Relaxed surfaces of TiV19O20 (P-1)

Miller indices refer to the conventional cell with roughly a = 6.8 Å, b = 8.1 Å, c = 8.1 Å, alpha = 69.1°, beta = 94.8°, gamma = 104.7°. A slab's termination, or an adsorbate's site, needn't be the most stable one. Unless it was free, the lattice is the bulk crystal's, which may come from another functional.

A (132) slab with H2O added as an adsorbate (2 H, 81 O, 4 Ti and 76 V atoms), relaxed in r2SCAN+U with the first 40 atoms held:
163
Lattice="12.261 0 0 -6.1164 15.3203 0 0 0 21.2493" pbc="T T F"
Ti 1.535 10.681 5.998
O 6.141 12.218 6.049
V 1.535 1.536 6.15
V 4.566 1.484 6.137
O 9.235 3.022 6.105
O 3.097 3.055 6.108
V 7.677 4.532 6.111
V -1.535 4.586 6.136
O 0.031 6.094 6.087
O 3.104 6.107 6.076
O 6.176 6.104 6.126
O 9.203 6.092 6.061
V -1.508 7.641 6.104
V 1.581 7.616 6.138
V 7.694 7.616 6.141
V 4.65 7.664 6.089
O -3.044 9.169 6.138
O 0.009 9.16 6.092
O 3.104 9.153 6.147
O 6.184 9.194 6.14
V 4.616 10.714 6.127
O -0.001 12.25 6.113
O -3.054 12.253 6.111
V -1.537 13.785 6.094
V 4.602 13.754 6.094
O -6.097 15.303 6.14
O -3.086 15.288 6.15
O 0.02 15.313 6.101
V 7.68 1.52 6.159
V 10.752 1.459 6.194
O 6.11 3.006 6.172
O -0.006 3.059 6.158
V 1.571 4.563 6.161
V 4.644 4.617 6.174
V -1.532 10.73 6.17
V 7.696 10.723 6.154
O 3.081 12.257 6.168
V -4.626 13.773 6.188
V 1.515 13.775 6.197
O 3.077 15.287 6.157
O 4.605 1.468 8.24
V 3.132 3.02 8.243
V 9.267 3.019 8.244
O 7.657 4.505 8.215
V 0.023 6.075 8.222
V 3.1 6.087 8.228
O 1.553 7.607 8.235
O 4.603 7.607 8.198
O -1.455 7.678 8.223
V 0.049 9.17 8.243
O 4.586 10.677 8.228
V 6.133 12.171 8.22
O -1.463 13.724 8.212
O 4.676 13.783 8.207
V 0.038 15.315 8.232
O 1.606 1.489 8.27
O 7.709 1.499 8.266
O 10.78 1.496 8.297
V 0.078 3.02 8.286
V 6.16 3.02 8.302
O -1.468 4.532 8.262
O 1.59 4.562 8.266
O 4.639 4.561 8.279
V 6.168 6.104 8.274
Ti 9.231 6.092 8.257
O 7.666 7.647 8.264
V -3.069 9.157 8.278
V 3.059 9.153 8.288
V 6.117 9.158 8.267
O -1.509 10.676 8.27
O 1.609 10.711 8.316
O 7.682 10.681 8.267
V -3.033 12.211 8.251
V 0.055 12.173 8.271
V 3.108 12.252 8.29
O -4.592 13.707 8.301
O 1.554 13.777 8.291
V -3.031 15.231 8.285
V -6.059 15.312 8.299
V 3.123 15.289 8.292
Ti 4.643 1.47 10.448
V 7.704 1.456 10.431
O 0.02 2.996 10.439
O 3.08 3.027 10.443
O 9.232 2.997 10.427
V 1.532 4.539 10.418
V 7.713 4.541 10.403
O 0.002 6.067 10.433
O 3.091 6.063 10.408
O 6.163 6.061 10.441
V -1.475 7.647 10.418
V 1.55 7.563 10.406
V 4.632 7.591 10.416
O 6.201 9.102 10.416
O 0.081 9.171 10.406
V 4.642 10.622 10.42
V 7.701 10.705 10.44
O -3.001 12.208 10.43
O 0.072 12.198 10.439
O 6.149 12.164 10.397
V -1.436 13.723 10.425
V 1.638 13.722 10.439
V 4.697 13.723 10.422
O 0.089 15.234 10.44
V 1.588 1.485 10.482
V 10.772 1.471 10.477
O 6.216 3.057 10.49
V -1.523 4.537 10.462
V 4.605 4.541 10.462
O 9.266 6.091 10.465
V 7.717 7.565 10.473
O 3.075 9.091 10.5
O -3.042 9.157 10.491
V -1.474 10.67 10.452
V 1.621 10.707 10.486
O 3.169 12.201 10.477
V -4.554 13.712 10.469
O -3.05 15.202 10.48
O -6.056 15.271 10.472
O 3.152 15.272 10.506
V 9.227 2.943 12.532
V 0.039 2.995 12.544
O 1.616 4.499 12.546
O 7.765 4.558 12.534
V 6.192 6.042 12.549
V 3.119 6.101 12.512
V 0.121 9.103 12.51
V 6.234 9.11 12.512
O 4.643 10.595 12.542
V -2.959 12.134 12.519
V 0.068 12.156 12.549
O 1.583 1.47 12.614
O 4.683 1.482 12.647
O 7.694 1.459 12.579
O 10.766 1.453 12.628
V 3.147 2.979 12.57
V 6.2 3.036 12.595
O -1.489 4.501 12.597
O 4.638 4.542 12.602
V 0.072 6.018 12.555
V 9.305 6.074 12.569
O -1.418 7.589 12.555
O 1.58 7.566 12.561
O 4.677 7.59 12.553
O 7.736 7.568 12.605
V -2.967 9.087 12.609
V 3.139 9.112 12.615
O -1.449 10.625 12.596
O 7.766 10.624 12.596
O 1.611 10.659 12.644
V 3.146 12.164 12.578
O -1.455 13.712 12.564
O 1.572 13.686 12.563
O 4.643 13.734 12.559
O -4.477 13.752 12.645
V 3.102 15.218 12.617
V -2.968 15.27 12.597
V 0.068 15.265 12.563
V 6.163 15.264 12.57
Ti 6.187 12.176 12.719
H -4.819 13.305 14.27
O 6.841 12.802 14.89
H 7.386 12.154 15.346

A (132) slab with H2O added as an adsorbate (2 H, 81 O, 4 Ti and 76 V atoms), relaxed in r2SCAN+U with the first 40 atoms held:
163
Lattice="12.261 0 0 -6.1164 15.3203 0 0 0 21.2493" pbc="T T F"
Ti 1.535 10.681 5.998
O 6.141 12.218 6.049
V 1.535 1.536 6.15
V 4.566 1.484 6.137
O 9.235 3.022 6.105
O 3.097 3.055 6.108
V 7.677 4.532 6.111
V -1.535 4.586 6.136
O 0.031 6.094 6.087
O 3.104 6.107 6.076
O 6.176 6.104 6.126
O 9.203 6.092 6.061
V -1.508 7.641 6.104
V 1.581 7.616 6.138
V 7.694 7.616 6.141
V 4.65 7.664 6.089
O -3.044 9.169 6.138
O 0.009 9.16 6.092
O 3.104 9.153 6.147
O 6.184 9.194 6.14
V 4.616 10.714 6.127
O -0.001 12.25 6.113
O -3.054 12.253 6.111
V -1.537 13.785 6.094
V 4.602 13.754 6.094
O -6.097 15.303 6.14
O -3.086 15.288 6.15
O 0.02 15.313 6.101
V 7.68 1.52 6.159
V 10.752 1.459 6.194
O 6.11 3.006 6.172
O -0.006 3.059 6.158
V 1.571 4.563 6.161
V 4.644 4.617 6.174
V -1.532 10.73 6.17
V 7.696 10.723 6.154
O 3.081 12.257 6.168
V -4.626 13.773 6.188
V 1.515 13.775 6.197
O 3.077 15.287 6.157
O 4.605 1.468 8.235
V 3.132 3.02 8.243
V 9.266 3.019 8.246
O 7.656 4.504 8.217
V 0.023 6.076 8.223
V 3.1 6.086 8.23
O 1.554 7.607 8.237
O 4.603 7.607 8.199
O -1.455 7.677 8.224
V 0.05 9.17 8.244
O 4.586 10.676 8.229
V 6.137 12.17 8.207
O -1.463 13.722 8.213
O 4.675 13.783 8.208
V 0.038 15.314 8.233
O 1.605 1.49 8.27
O 7.71 1.497 8.263
O 10.78 1.496 8.298
V 0.077 3.021 8.286
V 6.16 3.016 8.307
O -1.469 4.533 8.263
O 1.59 4.564 8.267
O 4.638 4.561 8.291
V 6.167 6.101 8.272
Ti 9.23 6.09 8.258
O 7.665 7.646 8.266
V -3.069 9.156 8.278
V 3.06 9.154 8.288
V 6.118 9.158 8.264
O -1.508 10.674 8.27
O 1.61 10.711 8.317
O 7.685 10.678 8.265
V -3.031 12.21 8.252
V 0.055 12.172 8.272
V 3.109 12.253 8.291
O -4.588 13.709 8.29
O 1.555 13.776 8.292
V -3.031 15.231 8.285
V -6.059 15.312 8.295
V 3.123 15.288 8.294
V 7.707 1.446 10.431
Ti 4.638 1.463 10.442
O 0.019 3 10.439
O 3.079 3.033 10.445
O 9.232 3 10.43
V 1.531 4.542 10.42
V 7.706 4.534 10.407
O 0.004 6.075 10.437
O 3.098 6.058 10.416
O 6.156 6.056 10.438
V -1.479 7.649 10.419
V 1.556 7.569 10.408
V 4.63 7.59 10.414
O 6.196 9.1 10.414
O 0.083 9.171 10.408
V 4.651 10.634 10.415
V 7.691 10.706 10.437
O -3.003 12.2 10.439
O 0.07 12.198 10.44
O 6.158 12.17 10.356
V -1.443 13.722 10.428
V 1.638 13.72 10.443
V 4.71 13.72 10.425
O 0.088 15.226 10.441
V 1.588 1.486 10.479
V 10.771 1.472 10.478
O 6.216 3.042 10.481
V -1.523 4.541 10.464
V 4.615 4.529 10.482
O 9.26 6.091 10.469
V 7.715 7.564 10.472
O 3.083 9.1 10.503
O -3.05 9.154 10.496
V -1.479 10.67 10.454
V 1.62 10.711 10.487
O 3.174 12.203 10.487
V -4.559 13.708 10.453
O -3.058 15.201 10.481
O -6.059 15.276 10.464
O 3.161 15.264 10.511
V 9.222 2.942 12.534
V 0.031 2.999 12.544
O 1.609 4.506 12.548
O 7.757 4.564 12.543
V 3.103 6.116 12.518
V 6.201 6.068 12.532
V 0.112 9.118 12.512
V 6.238 9.108 12.508
V -2.999 12.159 12.542
O 7.708 1.439 12.563
O 1.572 1.469 12.615
O 4.645 1.455 12.614
O 10.762 1.456 12.631
V 3.129 2.961 12.568
V 6.211 3.007 12.64
O -1.49 4.51 12.601
V 0.07 6.031 12.556
V 9.309 6.08 12.57
O -1.425 7.602 12.557
O 1.586 7.59 12.565
O 4.673 7.6 12.552
O 7.733 7.572 12.607
V -2.976 9.106 12.615
V 3.151 9.139 12.613
O -1.464 10.634 12.594
O 4.687 10.632 12.551
O 7.734 10.639 12.595
O 1.612 10.668 12.644
V 0.049 12.166 12.551
V 3.14 12.175 12.59
O -4.549 13.718 12.6
O -1.474 13.711 12.568
O 1.569 13.686 12.567
O 4.667 13.72 12.577
V -3.011 15.232 12.6
V 3.105 15.211 12.621
V -6.092 15.269 12.56
V 0.051 15.271 12.568
O 4.626 4.554 12.664
Ti 6.195 12.189 12.773
H 5.209 4.124 14.316
O 5.817 3.504 14.796
H 6.554 4.045 15.101

A (132) slab with H2O added as an adsorbate (2 H, 81 O, 4 Ti and 76 V atoms), relaxed in r2SCAN+U with the first 40 atoms held:
163
Lattice="12.261 0 0 -6.1164 15.3203 0 0 0 21.2493" pbc="T T F"
Ti 1.535 10.681 5.998
O 6.141 12.218 6.049
V 1.535 1.536 6.15
V 4.566 1.484 6.137
O 9.235 3.022 6.105
O 3.097 3.055 6.108
V 7.677 4.532 6.111
V -1.535 4.586 6.136
O 0.031 6.094 6.087
O 3.104 6.107 6.076
O 6.176 6.104 6.126
O 9.203 6.092 6.061
V -1.508 7.641 6.104
V 1.581 7.616 6.138
V 7.694 7.616 6.141
V 4.65 7.664 6.089
O -3.044 9.169 6.138
O 0.009 9.16 6.092
O 3.104 9.153 6.147
O 6.184 9.194 6.14
V 4.616 10.714 6.127
O -0.001 12.25 6.113
O -3.054 12.253 6.111
V -1.537 13.785 6.094
V 4.602 13.754 6.094
O -6.097 15.303 6.14
O -3.086 15.288 6.15
O 0.02 15.313 6.101
V 7.68 1.52 6.159
V 10.752 1.459 6.194
O 6.11 3.006 6.172
O -0.006 3.059 6.158
V 1.571 4.563 6.161
V 4.644 4.617 6.174
V -1.532 10.73 6.17
V 7.696 10.723 6.154
O 3.081 12.257 6.168
V -4.626 13.773 6.188
V 1.515 13.775 6.197
O 3.077 15.287 6.157
O 4.606 1.468 8.24
V 3.132 3.02 8.242
V 9.266 3.02 8.245
O 7.656 4.504 8.216
V 0.023 6.076 8.222
V 3.099 6.087 8.228
O 1.553 7.609 8.236
O 4.603 7.608 8.199
O -1.453 7.676 8.218
V 0.048 9.172 8.246
O 4.586 10.677 8.23
V 6.138 12.17 8.206
O -1.463 13.723 8.214
O 4.675 13.784 8.208
V 0.038 15.314 8.233
O 1.606 1.489 8.27
O 7.709 1.498 8.267
O 10.779 1.495 8.297
V 0.078 3.02 8.286
V 6.16 3.019 8.303
O -1.468 4.532 8.262
O 1.59 4.562 8.266
O 4.638 4.56 8.28
V 6.167 6.103 8.275
Ti 9.23 6.092 8.258
O 7.664 7.645 8.262
V -3.07 9.155 8.281
V 3.06 9.155 8.289
V 6.119 9.158 8.265
O -1.509 10.676 8.28
O 1.61 10.713 8.319
O 7.685 10.679 8.266
V -3.031 12.207 8.251
V 0.054 12.171 8.274
V 3.11 12.253 8.292
O -4.587 13.71 8.289
O 1.554 13.776 8.293
V -3.03 15.231 8.285
V -6.06 15.313 8.294
V 3.122 15.288 8.294
Ti 4.638 1.466 10.448
V 7.705 1.451 10.433
O 0.019 2.995 10.439
O 3.077 3.025 10.444
O 9.231 2.996 10.428
V 1.531 4.539 10.418
V 7.709 4.539 10.404
O 0.008 6.072 10.434
O 3.09 6.064 10.409
O 6.156 6.057 10.441
V 1.554 7.572 10.408
V 4.63 7.59 10.415
V -1.479 7.65 10.415
O 6.195 9.102 10.415
O 0.082 9.178 10.411
V 4.655 10.636 10.415
V 7.691 10.701 10.443
O -2.999 12.195 10.439
O 0.064 12.194 10.448
O 6.162 12.175 10.352
V -4.556 13.707 10.448
V -1.442 13.72 10.428
V 1.637 13.718 10.442
V 4.711 13.718 10.425
O 0.088 15.228 10.443
V 1.587 1.484 10.48
V 10.771 1.471 10.477
O 6.213 3.05 10.492
V -1.521 4.54 10.463
V 4.602 4.538 10.462
O 9.264 6.086 10.465
V 7.713 7.559 10.473
O -3.05 9.146 10.482
O 3.085 9.105 10.504
V -1.485 10.659 10.472
V 1.62 10.712 10.489
O 3.174 12.204 10.488
O -3.053 15.201 10.484
O -6.058 15.271 10.463
O 3.156 15.264 10.513
V 9.225 2.95 12.534
V 0.036 3.003 12.545
O 1.614 4.502 12.547
O 7.758 4.553 12.535
V 6.188 6.033 12.55
V 3.117 6.1 12.512
O -1.416 7.596 12.532
V 0.125 9.101 12.513
V 6.241 9.09 12.507
V -3.008 12.189 12.53
O 1.576 1.469 12.616
O 4.662 1.464 12.645
O 7.698 1.452 12.581
O 10.764 1.456 12.629
V 3.142 2.976 12.57
V 6.193 3.027 12.596
O -1.488 4.51 12.596
O 4.632 4.534 12.603
V 0.071 6.028 12.555
V 9.304 6.088 12.572
O 1.595 7.585 12.563
O 4.674 7.593 12.553
O 7.72 7.555 12.597
V 3.158 9.133 12.613
O -1.456 10.645 12.647
O 4.695 10.633 12.553
O 1.616 10.668 12.647
O 7.726 10.652 12.603
V 0.063 12.172 12.556
V 3.146 12.172 12.591
O -4.55 13.722 12.598
O -1.472 13.717 12.57
O 1.574 13.689 12.568
O 4.672 13.718 12.577
V -3.01 15.244 12.601
V 3.109 15.217 12.621
V -6.09 15.275 12.558
V 0.059 15.27 12.565
V -2.996 9.082 12.658
Ti 6.191 12.184 12.784
H -2.012 10.216 14.344
O -2.615 9.584 14.809
H -3.369 10.112 15.091

A (132) slab with H2O added as an adsorbate (2 H, 81 O, 4 Ti and 76 V atoms), relaxed in r2SCAN+U with the first 40 atoms held:
163
Lattice="12.261 0 0 -6.1164 15.3203 0 0 0 21.2493" pbc="T T F"
Ti 1.535 10.681 5.998
O 6.141 12.218 6.049
V 1.535 1.536 6.15
V 4.566 1.484 6.137
O 9.235 3.022 6.105
O 3.097 3.055 6.108
V 7.677 4.532 6.111
V -1.535 4.586 6.136
O 0.031 6.094 6.087
O 3.104 6.107 6.076
O 6.176 6.104 6.126
O 9.203 6.092 6.061
V -1.508 7.641 6.104
V 1.581 7.616 6.138
V 7.694 7.616 6.141
V 4.65 7.664 6.089
O -3.044 9.169 6.138
O 0.009 9.16 6.092
O 3.104 9.153 6.147
O 6.184 9.194 6.14
V 4.616 10.714 6.127
O -0.001 12.25 6.113
O -3.054 12.253 6.111
V -1.537 13.785 6.094
V 4.602 13.754 6.094
O -6.097 15.303 6.14
O -3.086 15.288 6.15
O 0.02 15.313 6.101
V 7.68 1.52 6.159
V 10.752 1.459 6.194
O 6.11 3.006 6.172
O -0.006 3.059 6.158
V 1.571 4.563 6.161
V 4.644 4.617 6.174
V -1.532 10.73 6.17
V 7.696 10.723 6.154
O 3.081 12.257 6.168
V -4.626 13.773 6.188
V 1.515 13.775 6.197
O 3.077 15.287 6.157
O 4.607 1.467 8.235
V 3.131 3.015 8.246
V 9.267 3.021 8.245
O 7.656 4.505 8.217
V 0.024 6.074 8.223
V 3.1 6.084 8.227
O 1.554 7.607 8.237
O 4.603 7.607 8.199
O -1.454 7.677 8.223
V 0.05 9.17 8.243
O 4.586 10.676 8.228
V 6.134 12.172 8.214
O -1.462 13.723 8.212
O 4.675 13.784 8.203
V 0.038 15.314 8.232
O 1.605 1.487 8.265
O 7.709 1.5 8.266
O 10.779 1.497 8.297
V 0.078 3.02 8.286
V 6.159 3.019 8.304
O -1.468 4.534 8.263
O 1.59 4.562 8.269
O 4.638 4.56 8.287
V 6.167 6.103 8.276
Ti 9.231 6.092 8.257
O 7.665 7.647 8.265
V -3.068 9.157 8.278
V 3.06 9.154 8.287
V 6.118 9.158 8.266
O -1.508 10.675 8.269
O 1.61 10.71 8.316
O 7.682 10.68 8.266
V -3.031 12.211 8.251
V 0.055 12.173 8.27
V 3.108 12.252 8.288
O -4.59 13.708 8.293
O 1.555 13.777 8.29
V -3.031 15.231 8.285
V -6.06 15.313 8.297
V 3.123 15.29 8.292
Ti 4.638 1.472 10.444
V 7.704 1.457 10.43
O 0.019 3 10.438
O 3.078 3.02 10.437
O 9.232 3.002 10.428
V 1.537 4.535 10.425
V 7.712 4.543 10.405
O 0.008 6.072 10.437
O 3.097 6.059 10.408
O 6.158 6.061 10.446
V 1.555 7.568 10.406
V 4.633 7.592 10.415
V -1.475 7.65 10.418
O 6.201 9.104 10.418
O 0.085 9.171 10.406
V 4.648 10.63 10.417
V 7.699 10.712 10.435
O -2.997 12.204 10.434
O 0.074 12.199 10.438
O 6.145 12.171 10.383
V -1.436 13.725 10.427
V 1.639 13.722 10.437
V 4.694 13.726 10.416
O 0.093 15.233 10.437
V 1.587 1.482 10.478
V 10.772 1.473 10.477
O 6.215 3.062 10.496
V -1.52 4.542 10.463
V 4.603 4.535 10.475
O 9.266 6.094 10.467
V 7.717 7.567 10.474
O 3.08 9.096 10.502
O -3.044 9.158 10.493
V -1.474 10.671 10.452
V 1.621 10.709 10.484
O 3.169 12.201 10.477
V -4.556 13.711 10.459
O -3.05 15.2 10.48
O -6.063 15.271 10.469
O 3.151 15.274 10.507
V 9.23 2.945 12.533
V 0.037 2.992 12.54
O 7.764 4.559 12.537
V 3.108 6.141 12.499
V 0.117 9.116 12.509
V 6.242 9.115 12.513
O 4.675 10.631 12.543
V -2.97 12.16 12.533
V 0.059 12.164 12.548
O 1.567 1.459 12.6
O 4.684 1.462 12.613
O 7.701 1.456 12.58
O 10.767 1.453 12.628
V 3.135 2.967 12.618
V 6.208 3.012 12.597
O -1.486 4.508 12.6
O 1.612 4.518 12.562
O 4.645 4.558 12.648
V 0.066 6.032 12.555
V 6.204 6.056 12.552
V 9.308 6.079 12.57
O -1.422 7.601 12.555
O 1.588 7.589 12.57
O 4.678 7.604 12.554
O 7.739 7.576 12.606
V -2.969 9.104 12.612
V 3.154 9.142 12.611
O -1.451 10.631 12.593
O 7.757 10.64 12.599
O 1.613 10.666 12.644
V 3.139 12.173 12.576
O -4.51 13.72 12.609
O -1.46 13.715 12.566
O 1.574 13.686 12.562
O 4.65 13.723 12.553
V 3.107 15.217 12.616
V -6.087 15.258 12.569
V -2.996 15.252 12.602
V 0.063 15.264 12.562
Ti 6.224 12.197 12.716
H 4.046 4.127 14.314
O 3.452 3.486 14.778
H 2.664 3.995 14.999

A (132) slab (80 O, 4 Ti and 76 V atoms), relaxed in r2SCAN+U with the first 40 atoms held:
160
Lattice="12.261 0 0 -6.1164 15.3203 0 0 0 21.2493" pbc="T T F"
Ti 1.535 10.681 5.998
O 6.141 12.218 6.049
V 1.535 1.536 6.15
V 4.566 1.484 6.137
O 9.235 3.022 6.105
O 3.097 3.055 6.108
V 7.677 4.532 6.111
V -1.535 4.586 6.136
O 0.031 6.094 6.087
O 3.104 6.107 6.076
O 6.176 6.104 6.126
O 9.203 6.092 6.061
V -1.508 7.641 6.104
V 1.581 7.616 6.138
V 7.694 7.616 6.141
V 4.65 7.664 6.089
O -3.044 9.169 6.138
O 0.009 9.16 6.092
O 3.104 9.153 6.147
O 6.184 9.194 6.14
V 4.616 10.714 6.127
O -0.001 12.25 6.113
O -3.054 12.253 6.111
V -1.537 13.785 6.094
V 4.602 13.754 6.094
O -6.097 15.303 6.14
O -3.086 15.288 6.15
O 0.02 15.313 6.101
V 7.68 1.52 6.159
V 10.752 1.459 6.194
O 6.11 3.006 6.172
O -0.006 3.059 6.158
V 1.571 4.563 6.161
V 4.644 4.617 6.174
V -1.532 10.73 6.17
V 7.696 10.723 6.154
O 3.081 12.257 6.168
V -4.626 13.773 6.188
V 1.515 13.775 6.197
O 3.077 15.287 6.157
O 4.606 1.468 8.24
V 3.132 3.02 8.243
V 9.266 3.019 8.245
O 7.656 4.504 8.216
V 0.023 6.076 8.223
V 3.099 6.087 8.228
O 1.553 7.608 8.236
O 4.603 7.607 8.199
O -1.455 7.677 8.223
V 0.049 9.171 8.244
O 4.586 10.677 8.23
V 6.137 12.171 8.208
O -1.463 13.723 8.213
O 4.675 13.783 8.208
V 0.037 15.313 8.233
O 1.606 1.489 8.269
O 7.709 1.498 8.267
O 10.779 1.496 8.297
V 0.077 3.02 8.286
V 6.16 3.019 8.303
O -1.469 4.533 8.262
O 1.59 4.563 8.266
O 4.639 4.561 8.279
V 6.167 6.103 8.274
Ti 9.23 6.091 8.257
O 7.666 7.646 8.265
V -3.069 9.156 8.279
V 3.06 9.154 8.289
V 6.118 9.158 8.265
O -1.508 10.675 8.27
O 1.61 10.712 8.318
O 7.685 10.679 8.265
V -3.031 12.209 8.252
V 0.055 12.172 8.272
V 3.109 12.253 8.291
O -4.587 13.71 8.289
O 1.555 13.776 8.292
V -3.031 15.231 8.285
V -6.06 15.312 8.295
V 3.122 15.288 8.293
Ti 4.639 1.465 10.448
V 7.704 1.45 10.433
O 0.018 2.996 10.439
O 3.077 3.026 10.444
O 9.23 2.997 10.428
V 1.53 4.539 10.419
V 7.71 4.538 10.404
O 0.003 6.072 10.435
O 3.09 6.063 10.409
O 6.16 6.059 10.442
V -1.478 7.649 10.419
V 1.553 7.569 10.408
V 4.63 7.589 10.415
O 6.196 9.1 10.414
O 0.082 9.172 10.409
V 4.652 10.633 10.416
V 7.689 10.705 10.438
O -3.003 12.2 10.438
O 0.07 12.198 10.44
O 6.159 12.174 10.356
V -1.442 13.72 10.428
V 1.638 13.718 10.442
V 4.708 13.719 10.425
O 0.087 15.229 10.443
V 1.586 1.483 10.481
V 10.77 1.47 10.477
O 6.214 3.052 10.492
V -1.523 4.539 10.463
V 4.603 4.538 10.462
O 9.264 6.09 10.466
V 7.715 7.563 10.474
O 3.084 9.101 10.504
O -3.049 9.155 10.496
V -1.48 10.668 10.455
V 1.62 10.71 10.488
O 3.173 12.202 10.487
V -4.557 13.709 10.452
O -3.053 15.203 10.482
O -6.061 15.273 10.464
O 3.155 15.265 10.511
V 9.223 2.94 12.533
V 0.035 2.996 12.544
O 1.611 4.5 12.546
O 7.757 4.55 12.536
V 6.188 6.033 12.55
V 3.115 6.099 12.513
V 0.114 9.109 12.514
V 6.237 9.09 12.508
V -3 12.151 12.541
V 0.049 12.156 12.549
O 7.694 1.448 12.58
O 1.576 1.465 12.616
O 4.661 1.461 12.645
O 10.762 1.451 12.629
V 3.141 2.971 12.569
V 6.19 3.021 12.595
O -1.49 4.504 12.597
O 4.633 4.534 12.602
V 0.071 6.026 12.555
V 9.302 6.074 12.57
O -1.426 7.596 12.555
O 1.589 7.582 12.564
O 4.673 7.589 12.553
O 7.732 7.562 12.607
V -2.978 9.097 12.614
V 3.152 9.128 12.613
O -1.463 10.628 12.595
O 4.688 10.626 12.552
O 7.731 10.634 12.596
O 1.612 10.663 12.645
V 3.141 12.168 12.59
O -4.546 13.716 12.596
O -1.474 13.707 12.568
O 1.569 13.682 12.566
O 4.664 13.718 12.575
V -3.011 15.232 12.6
V 3.103 15.211 12.62
V -6.09 15.266 12.561
V 0.054 15.259 12.565
Ti 6.194 12.18 12.773
